Relaxed structures: Bi3Pt on amorphous HfO2

The learned potential PET-MAD made the oxide and the electrode by melting and quenching. DFT then relaxed the atoms toward forces of 0.1 eV/Å.

A periodic stack of oxide and electrode (Bi30Hf42O84Pt10), relaxed in r2SCAN:
166
Lattice="10.5 0 0 0 10.5 0 0 0 27.553" pbc="T T T"
Hf 3.742 5.728 0.062
O 8.704 3.127 0.16
Hf 5.262 0.208 0.338
O 6.747 9.263 0.851
O 1.046 2.258 0.953
Hf 6.721 7.115 0.968
O 10.468 7.802 1.141
O 5.372 5.72 1.48
O 8.797 0.821 1.577
O 3.195 4.362 1.605
O 0.403 4.733 1.588
O 2.987 6.937 1.629
O 1.636 10.028 1.657
O 4.356 9.588 1.798
Hf 10.074 9.694 1.964
O 5.817 1.186 2.148
O 8.296 6.469 2.229
Hf 1.737 3.336 2.537
Hf 10.244 6.319 2.543
Hf 2.865 8.722 2.727
O 6.263 7.727 2.908
Hf 4.106 5.556 3.022
Hf 6.561 9.729 2.969
O 8.58 8.901 3.054
Hf 8.883 1.94 3.344
O 2.732 1.795 3.444
O 0.929 7.745 3.513
O 10.337 0.364 3.626
Hf 4.725 1.793 3.713
O 0.118 3.076 3.746
O 5.021 3.86 3.745
O 2.346 4.79 4.043
O 7.784 3.447 4.132
O 3.875 7.337 4.074
O 7.648 0.647 4.181
Hf 7.844 7.222 4.256
O 5.003 10.357 4.297
O 9.432 5.75 4.378
O 2.229 9.7 4.549
Hf 1.211 1.064 5.016
O 6.261 6.146 5.125
O 7.012 8.953 5.098
O 9.628 1.812 5.548
Hf 6.208 4.016 5.49
Hf 9.43 3.978 5.524
O 9.463 8.171 5.502
Hf 1.019 8.289 5.455
O 5.527 2.043 5.622
Hf 8.866 10.188 5.615
O 2.208 2.513 6
Hf 2.32 4.471 6.006
Hf 4.423 7.041 5.952
Hf 5.834 10.323 6.177
O 2.361 6.936 6.257
O 0.429 10.129 6.269
O 4.323 4.97 6.383
O 7.82 4.196 6.635
O 0.457 4.668 6.576
O 4.876 8.708 6.855
O 7.603 0.072 7.036
Bi 4.188 1.217 8.685
Bi 8.121 6.125 9.026
Bi 0.746 6.499 9.157
Bi 4.877 3.92 9.964
Bi 8.372 3.282 10.118
Bi 1.293 3.627 10.141
Bi 6.584 0.371 10.496
Pt 9.823 5.454 11.34
Bi 2.975 0.652 11.428
Bi 7.792 7.63 11.705
Bi 0.452 8.098 11.903
Pt 6.369 2.799 12.016
Pt 3.175 3.415 12.147
Pt 5.271 0.235 12.889
Bi 4.177 8.194 12.924
Bi 8.22 4.527 13.383
Bi 1.266 5.096 13.393
Bi 5.124 4.984 13.483
Bi 7.784 1.092 13.869
Pt 1.849 7.682 14.398
Bi 3.87 2.063 14.487
Bi 0.38 10.277 14.474
Bi 8.438 7.446 14.946
Bi 5.865 9.231 15.402
Bi 10.126 3.368 15.697
Pt 5.164 3.984 16.107
Pt 1.569 1.446 16.343
Bi 3.223 5.965 16.304
Pt 0.003 8.374 16.522
Bi 2.718 9.277 16.586
Pt 6.215 6.658 16.65
Bi 7.434 2.067 16.802
Pt 0.546 5.549 17.237
Bi 3.949 2.148 17.765
Bi 10.047 0.276 17.94
Bi 8.684 6.811 18.061
Bi 1.13 3.24 18.5
Bi 6.118 4.708 18.611
Bi 1.476 7.484 18.904
Bi 4.746 7.509 19.017
O 5.686 1.736 20.464
O 8.466 0.144 20.75
Hf 4.325 3.068 20.85
O 5.955 9.097 21.015
O 0.133 5.239 21.214
O 2.987 4.615 21.337
O 7.642 6.631 21.384
O 4.853 6.794 21.418
Hf 6.637 0.356 21.501
O 2.86 2.03 21.677
Hf 1.217 3.663 21.658
Hf 10.092 0.12 21.81
O 10.432 2.101 21.999
O 1.558 9.976 22.03
O 5.385 4.1 22.28
Hf 9.24 6.073 22.333
Hf 6.357 7.754 22.416
O 9.877 8.492 22.431
Hf 4.003 5.702 22.815
O 7.335 1.681 22.971
O 8.712 4.19 23.009
Hf 3.087 0.501 23.113
O 5.031 0.512 23.073
Hf 1.295 8.267 23.219
O 2.221 6.492 23.253
O 7.141 9.556 23.383
Hf 6.859 3.523 23.482
O 1.06 3.69 23.626
O 9.688 0.398 23.728
O 7.968 7.108 23.94
O 3.033 9.108 23.923
O 4.987 7.189 24.006
Hf 9.862 2.49 24.115
O 10.396 6.388 24.054
Hf 8.904 8.96 24.436
O 3.464 4.512 24.457
Hf 6.494 0.663 24.727
O 2.661 1.476 24.741
O 5.54 2.561 24.895
Hf 1.46 5.284 24.911
O 0.487 8.855 24.89
O 7.064 4.776 25.034
O 8.072 2.34 25.223
O 9.928 4.188 25.411
Hf 4.045 8.276 25.544
Hf 8.753 5.987 25.551
Hf 3.687 2.929 25.731
O 8.035 10.252 25.73
O 5.174 9.961 25.877
O 0.097 1.816 26.141
O 2.573 6.78 26.084
O 9.084 7.871 26.193
O 2.106 4.058 26.56
Hf 6.895 3.667 26.696
O 0.232 5.958 26.677
O 2.406 9.268 26.711
Hf 0.633 7.992 26.794
O 4.918 4.108 26.972
O 5.05 7.24 27.024
Hf 8.792 1.093 27.064
O 6.641 1.511 27.085
O 3.594 1.387 27.333
Hf 0.125 3.775 27.326
O 7.628 5.633 27.266
Hf 1.698 0.563 27.362
O 10.291 10.069 27.421

A periodic stack of oxide and electrode (Bi30Hf42O84Pt10), relaxed in r2SCAN:
166
Lattice="10.5 0 0 0 10.5 0 0 0 27.2162" pbc="T T T"
O 7.09 8.989 0.004
O 9.64 8.256 0.195
Hf 7.856 0.355 0.302
O 4.914 1.506 0.258
O 7.463 2.27 0.71
Hf 2.818 7.737 0.71
O 1.337 6.008 0.79
O 4.084 9.392 0.881
O 4.136 3.715 1.278
O 9.55 0.118 1.486
O 2.591 1.317 1.561
Hf 5.756 8.553 1.581
O 9.788 3.497 1.661
O 7.164 7.012 1.689
Hf 0.557 1.639 1.809
O 6.403 4.326 1.815
O 4.348 6.905 1.805
O 1.613 8.646 1.925
O 6.779 10.309 2.073
Hf 4.369 1.839 2.211
Hf 10.205 8.674 2.222
Hf 0.504 5.078 2.421
Hf 7.87 3.175 2.546
O 9.66 6.659 2.524
Hf 4.525 5.087 2.676
O 1.222 3.168 3.088
O 2.522 5.457 3.239
O 0.77 0.446 3.485
O 6.297 1.943 3.542
O 3.951 0.435 3.644
Hf 7.738 6.83 3.617
O 8.911 1.739 3.716
O 8.679 8.823 3.676
O 4 3.211 3.833
O 6.12 8.311 3.768
O 8.385 4.72 3.851
Hf 7.575 0.166 3.967
O 5.837 5.587 4.219
O 0.734 8.305 4.195
O 0.541 5.265 4.618
Hf 2.326 10.072 4.643
Hf 2.219 3.689 4.747
O 3.311 8.215 4.728
Hf 1.946 6.724 5.132
Hf 10.401 1.314 5.204
Hf 4.758 1.53 5.284
O 2.209 1.789 5.32
O 6.234 0.049 5.434
O 8.766 6.884 5.43
Hf 5.101 8.743 5.487
O 8.934 10.471 5.612
Hf 9.138 4.829 5.682
Hf 9.961 8.601 5.694
O 3.181 5.245 5.828
O 10.232 3.15 5.97
Hf 5.474 5.117 6.138
O 0.862 10.172 6.059
O 3.842 10.321 6.112
O 4.988 3.141 6.364
O 7.38 4.726 6.541
O 5.433 7.159 6.562
O 0.781 7.318 6.574
Bi 8.027 7.837 8.746
Bi 4.188 10.074 9.429
Bi 4.289 6.774 9.464
Bi 7.23 0.271 9.61
Bi 2.271 3.708 9.639
Bi 0.358 8.696 9.747
Bi 5.438 3.33 9.935
Bi 8.889 4.956 10.85
Pt 6.221 8.499 10.91
Pt 3.443 1.687 11.095
Bi 0.683 1.228 11.326
Bi 1.888 6.444 11.56
Pt 0.739 3.971 11.903
Bi 8.773 7.904 11.899
Pt 6.728 4.012 12.312
Bi 5.314 6.32 12.384
Bi 7.694 1.432 12.705
Bi 4.563 9.981 12.755
Bi 4.592 2.592 13.475
Pt 9.918 2.489 13.897
Bi 1.059 0.161 14.313
Bi 8.432 4.775 14.465
Bi 1.543 4.005 14.7
Bi 0.186 7.203 14.677
Pt 6.155 0.476 14.884
Bi 3.447 7.014 14.942
Bi 7.527 8.544 15.122
Pt 3.624 9.658 15.339
Pt 2.898 1.784 15.6
Bi 8.552 1.358 16.068
Pt 9.94 9.367 16.258
Pt 6.398 7.342 17.263
Bi 5.337 9.907 17.417
Bi 4.646 2.915 17.529
Bi 7.73 4.962 17.476
Bi 0.55 5.759 17.479
Bi 1.842 9.999 17.505
Bi 1.557 2.689 17.819
Bi 4.057 6.027 17.751
Bi 8.738 8.123 18.371
O 7.316 0.024 20.462
O 2.156 2.871 20.516
O 9.204 3.031 20.569
Hf 4.024 2.23 20.741
O 6.029 2.756 20.894
O 5.098 8.211 20.972
O 4.196 0.388 21.106
O 0.747 0.571 21.176
O 5.351 5.246 21.236
Hf 7.784 1.751 21.298
O 2.549 6.413 21.356
O 7.888 6.68 21.401
Hf 0.519 2.507 21.517
O 0.221 4.944 21.478
Hf 8.77 4.956 21.534
Hf 5.836 9.891 21.594
Hf 4.333 6.749 21.986
O 10.098 8.027 22.004
Hf 0.989 6.529 22.498
Hf 0.332 9.838 22.631
O 9.292 1.252 22.731
O 4.02 2.812 22.703
O 7.78 3.618 22.742
Hf 5.704 3.999 22.652
O 6.624 1.07 22.872
O 1.994 8.559 22.863
Hf 8.32 7.676 23.117
O 6.638 8.911 23.233
O 1.241 2.701 23.38
O 4.124 5.151 23.539
O 9.222 5.793 23.452
O 6.515 5.546 23.895
O 1.657 5.421 24.026
O 4.484 7.634 24.002
O 9.291 9.332 24.006
Hf 2.875 3.655 24.285
Hf 7.904 1.478 24.392
O 1.063 10.489 24.472
Hf 2.716 8.486 24.717
O 9.323 3.001 24.909
Hf 8.133 4.633 24.864
O 0.637 7.619 24.94
O 7.694 7.569 25.13
O 6.749 3.009 25.163
Hf 6.005 9.017 25.23
Hf 0.56 1.991 25.26
Hf 5.023 5.971 25.278
O 4.119 9.858 25.325
O 2.819 1.877 25.367
O 6.803 0.315 25.627
Hf 10.376 9.335 25.775
O 9.257 0.639 25.922
O 1.28 3.815 25.894
O 4.328 4.178 25.858
Hf 0.921 5.768 25.969
O 2.918 6.792 26.022
O 9.376 5.644 26.258
O 6.801 5.225 26.471
O 5.445 7.482 26.578
O 1.926 9.206 26.558
Hf 3.085 0.557 26.816
Hf 7.945 6.983 27.006
O 0.965 1.131 27.061
Hf 5.787 3.416 27.113

A periodic stack of oxide and electrode (Bi30Hf42O84Pt10), relaxed in r2SCAN:
166
Lattice="10.5 0 0 0 10.5 0 0 0 27.2618" pbc="T T T"
Hf 2.854 10.08 0.027
O 1.134 0.618 0.127
O 6.438 0.945 0.115
Hf 1.222 4.246 0.444
O 7.832 3.064 0.783
Hf 6.021 9.602 0.934
O 7.104 5.55 1.235
O 9.622 6.249 1.216
O 4.777 2.843 1.344
O 10.296 3.15 1.346
O 1.829 6.133 1.327
Hf 10.254 0.886 1.542
O 4.055 0.199 1.636
O 4.416 6.291 1.64
O 7.388 8.09 1.588
O 2.144 8.994 1.744
O 9.91 9.324 1.799
Hf 6.551 1.958 1.89
O 2.476 3.798 2.043
Hf 8.704 4.451 2.098
Hf 0.507 7.637 2.086
O 7.326 0.074 2.252
O 1.496 1.134 2.621
O 5.16 8.638 2.623
Hf 6.182 6.762 2.669
Hf 3.475 2.163 2.901
Hf 3.166 5.44 3.104
O 8.025 2.698 3.224
Hf 3.377 9.239 3.287
Hf 8.39 9.329 3.409
O 2.303 7.351 3.535
O 5.432 1.574 3.558
O 7.242 5.18 3.646
O 9.726 0.535 3.675
O 9.911 4.914 3.685
O 10.021 7.684 3.891
O 4.274 3.832 4.069
O 4.818 6.376 4.245
O 7.442 7.726 4.157
O 3.362 0.517 4.271
Hf 1.115 0.799 4.586
O 1.975 2.683 4.623
O 1.988 5.255 4.83
Hf 8.68 6.208 4.917
O 1.566 9.349 4.899
O 7.478 0.039 4.951
Hf 8.413 1.861 4.974
Hf 5.306 0.674 5.339
Hf 6.314 4.323 5.327
Hf 1.428 7.303 5.402
Hf 0.305 4.073 5.522
O 4.956 9.12 5.479
O 10.288 1.985 5.717
O 8.578 4.041 5.672
O 6.608 2.355 5.825
Hf 4.983 7.2 6.044
Hf 3.244 3.556 6.052
O 6.941 6.119 6.124
O 10.349 6.12 6.104
O 4.098 1.828 6.451
O 4.754 4.83 6.499
O 3.059 7.252 6.476
O 1.559 3.835 7.063
Bi 10.141 8.844 8.382
Bi 7.157 3.392 8.825
Bi 5.478 6.143 9.134
Bi 7.221 9.403 9.075
Bi 9.009 6.216 9.918
Bi 4.302 2.491 10.042
Bi 1.132 3.811 9.971
Bi 9.874 0.671 10.477
Pt 9.063 3.427 10.746
Pt 3.507 5.004 10.662
Bi 1.935 7.292 10.8
Pt 6.879 7.514 11.121
Bi 2.247 0.268 11.732
Pt 7.676 10.066 11.73
Bi 6.798 2.119 11.837
Pt 0.077 5.574 12.135
Bi 5.816 5.25 12.234
Bi 5.012 9.078 12.442
Pt 3.671 6.654 13.137
Bi 2.266 4.121 13.202
Bi 8.369 7.058 13.5
Bi 9.277 3.662 13.725
Bi 1.187 7.514 13.975
Bi 8.652 10.34 14.305
Bi 1.281 0.46 14.639
Bi 5.654 2.902 14.84
Bi 4.947 10.129 15.318
Pt 7.503 4.99 15.399
Pt 0.786 3.055 15.548
Bi 5.114 6.492 15.519
Pt 7.123 8.406 15.883
Pt 7.259 1.133 16.245
Bi 0.881 5.665 16.456
Bi 3.259 2.847 16.84
Bi 8.855 3.151 17.08
Bi 8.505 6.446 17.541
Bi 8.677 9.66 17.829
Bi 3.524 5.665 17.994
Bi 5.58 1.375 18.435
Bi 5.779 8.824 18.419
O 1.113 6.556 20.731
O 4.42 4.107 20.792
O 4.028 7.649 20.834
O 0.974 10.021 20.851
O 1.399 2.958 20.951
O 6.704 6.274 21.071
O 6.994 2.769 21.222
Hf 4.973 2.33 21.283
O 9.513 4.685 21.266
O 6.242 9.496 21.522
Hf 0.963 4.775 21.626
Hf 0.638 8.213 21.641
O 9.154 8.313 21.558
Hf 4.577 5.922 21.74
Hf 0.991 1.239 21.813
Hf 7.683 4.664 21.837
O 3.57 0.795 21.865
Hf 7.353 7.954 22.146
Hf 4.282 9.187 22.057
O 9.569 1.325 22.282
O 2.847 5.384 22.682
O 2.336 8.809 22.85
Hf 7.706 1.656 22.878
O 5.553 1.768 23.139
O 5.746 4.844 23.064
O 5.249 7.499 23.111
O 8.139 6.022 23.424
O 0.619 4.613 23.637
O 0.314 7.37 23.609
O 1.697 1.625 23.699
O 7.932 3.429 23.655
Hf 3.74 1.187 24.124
O 7.41 8.683 24.062
O 4.678 9.833 24.055
O 3.711 3.281 24.561
Hf 2.475 4.91 24.626
O 7.741 0.772 24.7
Hf 9.854 5.898 24.69
Hf 1.618 8.497 24.717
O 10.491 9.976 24.739
Hf 6.745 4.902 24.75
Hf 5.585 8.299 24.977
O 3.151 6.921 25.059
O 2.429 10.283 25.238
Hf 0.699 1.357 25.493
Hf 8.675 9.575 25.459
O 9.76 2.652 25.603
O 6.169 3.331 25.881
O 6.132 6.486 25.852
O 9.354 7.64 25.891
O 8.429 5.171 25.979
O 0.901 5.464 26.012
O 4.058 1.154 26.219
Hf 7.94 2.155 26.249
O 1.931 2.884 26.438
O 7.021 8.836 26.542
Hf 4.299 3.054 26.627
O 3.398 4.917 26.669
O 1.806 8.267 26.756
O 4.477 8.643 26.939
O 9.095 0.522 26.987
Hf 3.257 6.859 27.213
Hf 7.929 6.852 27.179

A periodic stack of oxide and electrode (Bi30Hf42O84Pt10), relaxed in r2SCAN:
166
Lattice="10.5 0 0 0 10.5 0 0 0 27.3441" pbc="T T T"
Hf 6.114 4.81 0.043
Hf 0.491 7.091 0.04
O 4.881 0.896 0.116
O 9.573 0.903 0.097
O 9.181 8.939 0.087
Hf 3.416 2.442 0.241
Hf 3.747 7.668 0.515
O 1.388 2.066 0.551
Hf 7.599 7.697 0.692
O 9 3.641 0.868
O 7.314 0.36 1.083
O 0.776 5.133 1.052
O 9.419 6.813 1.305
O 5.661 8.218 1.448
O 3.447 9.455 1.428
O 5.876 3.345 1.46
O 1.959 7.274 1.481
O 4.248 5.948 1.627
O 7.025 5.875 1.691
O 0.891 10.057 1.698
Hf 7.663 2.323 1.838
O 3.149 3.746 1.791
Hf 5.314 10.379 1.807
Hf 9.393 10.066 1.963
O 3.656 1.357 2.247
Hf 9.383 5.076 2.32
O 8.017 8.665 2.508
Hf 2.23 5.481 2.552
O 8.967 1.209 3.005
O 6.136 1.495 3.132
Hf 5.567 6.266 3.134
Hf 2.436 10.393 3.059
O 8.112 3.713 3.239
O 0.448 4.137 3.226
Hf 4.494 3.038 3.274
O 4.654 9.936 3.739
O 8.828 6.182 4.04
O 3.713 6.717 3.984
O 9.946 9.474 4.048
O 1.378 1.249 4.097
O 5.805 4.541 4.155
O 1.134 6.379 4.194
O 2.899 4.238 4.281
O 6.167 7.607 4.541
Hf 8.113 8.212 4.452
Hf 1.101 3.105 4.721
O 2.366 9.165 4.743
O 4.291 2.065 4.978
O 7.518 10.049 5.023
Hf 5.723 0.726 5.133
Hf 9.096 0.871 5.076
O 9.637 2.825 5.233
Hf 7.66 3.836 5.166
Hf 4.319 8.445 5.258
Hf 2.562 5.934 5.649
O 7.276 1.978 5.739
Hf 10.085 5.979 5.735
Hf 0.577 8.963 5.736
O 9.316 7.862 6.026
O 1.082 4.55 6.207
O 10.296 0.103 6.448
O 8.485 5.025 6.444
O 5.002 9.89 6.394
O 3.822 7.122 6.604
O 1.127 7.159 6.596
Bi 4.532 3.216 8.158
Bi 5.752 6.033 8.704
Bi 2.264 10.35 8.79
Bi 7.441 3.526 9.19
Bi 5.206 9.44 9.361
Pt 2.929 2.189 10.044
Pt 3.677 4.866 10.271
Bi 2.297 7.322 10.326
Bi 8.425 0.272 11.017
Pt 4.92 7.245 11.116
Bi 1.189 0.488 11.53
Bi 1.331 3.954 11.537
Pt 6.05 9.584 11.935
Bi 4.597 1.418 12.105
Bi 8.166 3.655 12.124
Bi 7.565 7.144 12.231
Bi 5.179 4.841 12.566
Bi 0.187 6.96 12.848
Bi 3.391 8.836 12.915
Pt 7.187 1.279 13.245
Bi 9.349 10.125 14.086
Bi 1.957 3.591 14.61
Pt 8.622 7.541 14.844
Bi 6.29 9.589 14.994
Pt 4.29 4.983 15.111
Pt 10.451 5.435 15.211
Bi 5.851 2.613 15.382
Bi 2.28 7.006 15.36
Bi 2.041 0.384 15.541
Bi 9.017 3.188 15.974
Bi 6.441 6.409 16.11
Pt 10.011 0.749 16.654
Pt 3.457 2.466 16.859
Bi 10.32 8.442 17.006
Bi 7.569 0.042 17.592
Bi 3.677 5.03 17.858
Bi 0.366 5.297 17.954
Bi 1.133 2.268 18.257
Bi 7.569 4.593 18.277
Bi 5.505 2.209 18.679
O 8.755 1.941 19.977
O 0.232 9.625 20.479
Hf 10.283 0.996 20.858
O 7.938 4.737 21.144
O 3.319 4.563 21.22
O 0.712 6.111 21.249
Hf 7.883 2.845 21.538
O 6.135 9.767 21.48
Hf 0.189 8.006 21.618
O 3.293 8.075 21.719
O 5.755 6.548 21.771
O 8.687 8.013 21.764
O 3.4 0.952 21.89
O 10.021 2.98 22.122
O 8.625 0.694 22.153
O 5.929 2.706 22.243
Hf 3.926 2.945 22.183
Hf 3.91 6.216 22.224
Hf 4.327 9.702 22.254
Hf 7.605 6.236 22.385
Hf 0.695 4.7 22.617
O 0.672 0.785 22.708
Hf 7.566 9.518 22.814
O 2.067 3.072 23.218
O 9.503 5.481 23.382
O 0.778 8.275 23.432
O 7.955 2.857 23.694
O 4.44 4.352 23.677
O 2.088 5.793 23.753
Hf 9.627 1.63 23.865
O 7.501 7.758 23.907
Hf 2.216 1.174 23.965
O 5.671 9.502 23.954
O 3.103 9.795 24.021
O 6.85 5.291 24.058
O 4.177 7.026 24.145
O 4.333 1.735 24.206
Hf 6.059 3.037 24.476
O 8.649 10.416 24.525
Hf 2.29 7.989 24.665
Hf 8.616 4.94 25.143
Hf 5.944 7.528 25.137
O 0.567 1.028 25.186
O 9.879 3.276 25.28
Hf 3.406 5.082 25.325
Hf 4.737 0.123 25.542
O 6.53 1.205 25.502
O 2.825 0.879 26.12
O 7.222 3.749 26.133
O 4.19 8.69 26.116
O 2.188 3.793 26.249
O 10.188 5.672 26.194
O 4.684 3.624 26.312
O 2.386 6.631 26.319
O 1.211 8.8 26.289
Hf 7.988 0.026 26.399
O 7.435 6.366 26.448
O 6.744 8.95 26.449
O 4.906 6.175 26.453
Hf 1.006 0.238 26.997
Hf 0.324 3.604 27.05

A periodic stack of oxide and electrode (Bi30Hf42O84Pt10), relaxed in r2SCAN:
166
Lattice="10.5 0 0 0 10.5 0 0 0 27.3666" pbc="T T T"
Hf 5.796 4.619 0.043
Hf 0.977 2.052 0.237
O 7.665 5.871 0.573
Hf 10.214 9.242 0.604
Hf 7.623 1.799 0.732
O 9.515 2.71 0.753
O 5.631 2.683 1.03
O 1.083 0.229 1.154
O 8.843 0.055 1.324
O 10.199 5.29 1.371
O 1.292 8.301 1.575
O 6.67 7.959 1.704
O 2.178 5.95 1.769
O 3.812 10.181 1.772
O 6.515 0.331 1.922
O 5.476 5.285 1.96
O 9.388 8.033 2.071
O 1.139 2.907 2.157
O 7.663 3.655 2.264
Hf 7.272 6.091 2.615
Hf 9.679 3.759 2.675
Hf 0.564 6.678 2.67
Hf 7.847 9.32 2.767
Hf 2.079 9.756 2.777
Hf 5.473 3.499 2.985
O 3.852 2.013 3.067
Hf 5.082 0.42 3.31
O 9.137 5.642 3.584
Hf 2.163 2.864 3.823
O 1.278 0.799 3.861
O 0.946 4.686 4.027
O 7.581 7.511 4.047
O 1.264 8.229 4.108
O 6.22 2.037 4.223
O 3.854 4.172 4.17
O 9.208 2.613 4.263
O 3.66 9.734 4.267
O 8.919 10.135 4.327
O 6.574 4.824 4.393
O 6.306 9.673 4.408
Hf 10.203 1.05 5.16
Hf 8.47 6.419 5.497
Hf 7.442 3.077 5.597
O 1.098 2.644 5.65
O 5.096 6.87 5.721
Hf 4.577 4.982 5.832
Hf 4.55 8.738 5.813
O 10.489 6.583 5.91
Hf 0.739 4.626 6.049
Hf 7.59 9.868 6.027
Hf 0.998 8.367 6.074
O 8.827 4.519 6.22
O 8.253 1.298 6.345
O 2.598 5.055 6.415
O 0.208 10.095 6.446
O 5.841 3.679 6.649
O 8.36 8.122 6.56
O 2.813 8.474 6.723
O 5.825 9.682 6.951
Bi 10.429 3.725 9.237
Bi 4.208 5.548 9.193
Bi 0.8 7.043 9.48
Bi 3.007 2.657 9.707
Bi 7.903 7.264 9.742
Bi 0.412 0.048 9.836
Bi 6.773 10.461 9.967
Bi 7.159 3.696 10.373
Bi 3.57 9.69 10.403
Pt 2.995 7.09 11.082
Pt 9.733 5.516 11.25
Pt 0.825 2.387 11.478
Pt 9.996 8.459 11.451
Pt 4.564 4.13 11.56
Bi 5.734 6.71 11.774
Bi 8.867 0.455 12.168
Bi 5.245 1.497 12.343
Bi 1.819 4.834 12.411
Bi 8.879 3.475 13.052
Bi 2.222 1.011 13.332
Bi 8.578 6.897 13.385
Bi 1.783 8.391 13.396
Pt 9.79 9.361 14.26
Bi 4.882 4.167 14.449
Bi 4.716 7.737 14.828
Pt 6.27 1.842 14.972
Bi 7.134 9.738 15
Bi 10.307 1.325 15.649
Bi 1.61 4.438 15.628
Pt 2.64 1.863 15.975
Bi 8.982 5.433 16.16
Pt 3.125 9.403 16.351
Pt 5.971 5.844 16.51
Bi 0.456 8.285 16.511
Bi 4.896 0.812 17.197
Bi 6.979 3.316 17.221
Bi 7.373 8.013 17.588
Bi 3.919 4.343 17.815
Bi 1.432 0.396 18.002
Bi 4.284 7.586 18.02
O 6.883 5.995 20.068
O 2.33 2.75 20.696
O 0.112 7.035 20.853
Hf 6.824 7.726 20.982
O 4.859 7.982 21.067
O 8.475 8.973 21.115
O 10.166 0.407 21.238
O 7.232 2.33 21.199
O 9.115 4.533 21.2
Hf 1.645 0.993 21.311
O 1.914 9.411 21.289
O 3.735 0.628 21.393
O 5.021 3.76 21.444
Hf 7.179 4.432 21.36
O 6.228 10.37 21.503
Hf 10.46 8.813 21.598
Hf 0.214 5.366 21.887
Hf 8.132 0.469 22.05
Hf 5.402 1.721 21.989
O 2.361 5.675 21.965
Hf 3.917 9.274 22.131
Hf 3.104 3.8 22.164
O 7.134 6.648 22.569
O 0.91 3.531 22.661
O 1.486 0.934 23.325
O 9.019 1.863 23.449
O 3.967 2.392 23.418
O 7.225 4.276 23.387
O 6.556 1.429 23.63
O 0.054 8.857 23.607
O 0.315 6.259 23.693
O 2.705 8.458 23.743
O 8.09 9.846 23.695
Hf 2.446 6.325 23.92
O 4.519 6.606 23.871
O 4.88 9.682 23.892
Hf 0.184 2.465 24.16
Hf 6.43 6 24.326
O 2.76 4.397 24.36
Hf 7.555 2.842 24.817
Hf 1.462 9.937 24.76
Hf 6.625 10.249 24.914
O 6.512 8.068 24.952
Hf 9.761 7.551 25.116
O 9.425 3.668 25.172
O 5.681 4.054 25.262
Hf 4.362 8.174 25.309
Hf 3.946 3.009 25.395
O 8.209 6.17 25.457
O 0.579 1.141 25.744
O 5.141 1.365 25.803
O 2.775 6.89 25.9
O 3.08 9.751 26.025
O 0.524 8.865 26.114
O 7.678 1.104 26.183
O 0.146 6.328 26.415
O 5.48 6.447 26.434
O 8.662 8.598 26.61
O 5.559 9.339 26.747
O 7.517 3.592 26.808
O 0.966 3.914 26.759
O 2.908 1.92 26.929
Hf 9.343 4.787 26.904
O 3.767 4.413 27.024
Hf 6.972 7.675 27.082
Hf 4.178 0.358 27.238
Hf 2.076 5.532 27.248
